Relaxed crystal structures

HgC4F6 (P-1), relaxed in r2SCAN+D4:
{"group": "P-1", "cell": {"a": 4.884, "b": 5.723, "c": 6.68, "alpha": 105.03, "beta": 109.68, "gamma": 107.43}, "sites": [["Hg", "1a", 0, 0, 0], ["C", "2i", 0.1957, 0.3252, 0.7378], ["C", "2i", 0.2102, 0.1291, 0.8057], ["F", "2i", 0.0355, 0.4628, 0.7869], ["F", "2i", 0.3342, 0.4105, 0.6161], ["F", "2i", 0.3831, 0.0055, 0.7375]]}

HgC2H6 (P21/c), relaxed in r2SCAN+D4:
{"group": "P2_1/n", "cell": {"a": 7.12, "b": 7.147, "c": 3.872, "beta": 85.74}, "sites": [["Hg", "2a", 0, 0, 0], ["C", "4e", 0.2006, 0.2055, 0.1], ["H", "4e", 0.3388, 0.1659, -0.0182], ["H", "4e", 0.1603, 0.3407, -0.003], ["H", "4e", 0.2097, 0.2189, 0.3788]]}

HgCH3Cl (P21/m), relaxed in r2SCAN+D4:
{"group": "P2_1/m", "cell": {"a": 4.229, "b": 5.016, "c": 9.192, "beta": 92.51}, "sites": [["Hg", "2e", 0.2643, 0.25, 0.1442], ["Cl", "2e", 0.242, 0.25, -0.116], ["C", "2e", 0.2812, 0.25, 0.3696], ["H", "2e", 0.5275, 0.25, 0.4085], ["H", "4f", 0.1623, 0.4286, 0.4059]]}

HgBrCl (Pnma), relaxed in r2SCAN+D4:
{"group": "Pnma", "cell": {"a": 13.49, "b": 6.443, "c": 4.12}, "sites": [["Hg", "4c", 0.1495, 0.25, 0.0657], ["Br", "4c", 0.2988, 0.25, 0.4045], ["Cl", "4c", 0.0203, 0.25, -0.3053]]}

HgBrCl (Cmc21), relaxed in r2SCAN+D4:
{"group": "Cmc2_1", "cell": {"a": 4.563, "b": 6.707, "c": 12.036}, "sites": [["Hg", "4a", 0, 0.3316, 0], ["Br", "4a", 0, 0.0516, 0.1337], ["Cl", "4a", 0, 0.3973, 0.3753]]}

HgSi2H6 (P21/c), relaxed in r2SCAN+D4:
{"group": "P2_1/n", "cell": {"a": 7.622, "b": 7.88, "c": 4.366, "beta": 83.09}, "sites": [["Hg", "2a", 0, 0, 0], ["Si", "4e", 0.2344, 0.2004, 0.1086], ["H", "4e", 0.4125, 0.1438, -0.0319], ["H", "4e", 0.2057, 0.3741, -0.0125], ["H", "4e", 0.2461, 0.2208, 0.4453]]}

HgSi2F6 (P21/c), relaxed in r2SCAN+D4:
{"group": "P2_1/n", "cell": {"a": 7.855, "b": 8.123, "c": 4.624, "beta": 81.14}, "sites": [["Hg", "2a", 0, 0, 0], ["Si", "4e", 0.2206, 0.1963, 0.1017], ["F", "4e", 0.4091, 0.1469, -0.0494], ["F", "4e", 0.2008, 0.3804, -0.0071], ["F", "4e", 0.2395, 0.2185, 0.4387]]}

HgCH4 (P21/m), relaxed in r2SCAN+D4:
{"group": "P2_1/m", "cell": {"a": 3.854, "b": 4.544, "c": 8.873, "beta": 94.06}, "sites": [["Hg", "2e", 0.259, 0.25, 0.1089], ["H", "2e", 0.2628, 0.25, -0.0786], ["C", "2e", 0.2466, 0.25, 0.3446], ["H", "2e", 0.5095, 0.25, 0.398], ["H", "4f", 0.1099, 0.4456, 0.3795]]}

HgSiH4 (P21/m), relaxed in r2SCAN+D4:
{"group": "P2_1/m", "cell": {"a": 4.615, "b": 4.907, "c": 8.362, "beta": 104.84}, "sites": [["Hg", "2e", 0.2675, 0.25, 0.0497], ["H", "2e", 0.3947, 0.25, -0.1225], ["Si", "2e", 0.1044, 0.25, 0.3068], ["H", "2e", 0.7729, 0.25, 0.2807], ["H", "4f", 0.2226, 0.4961, 0.4051]]}
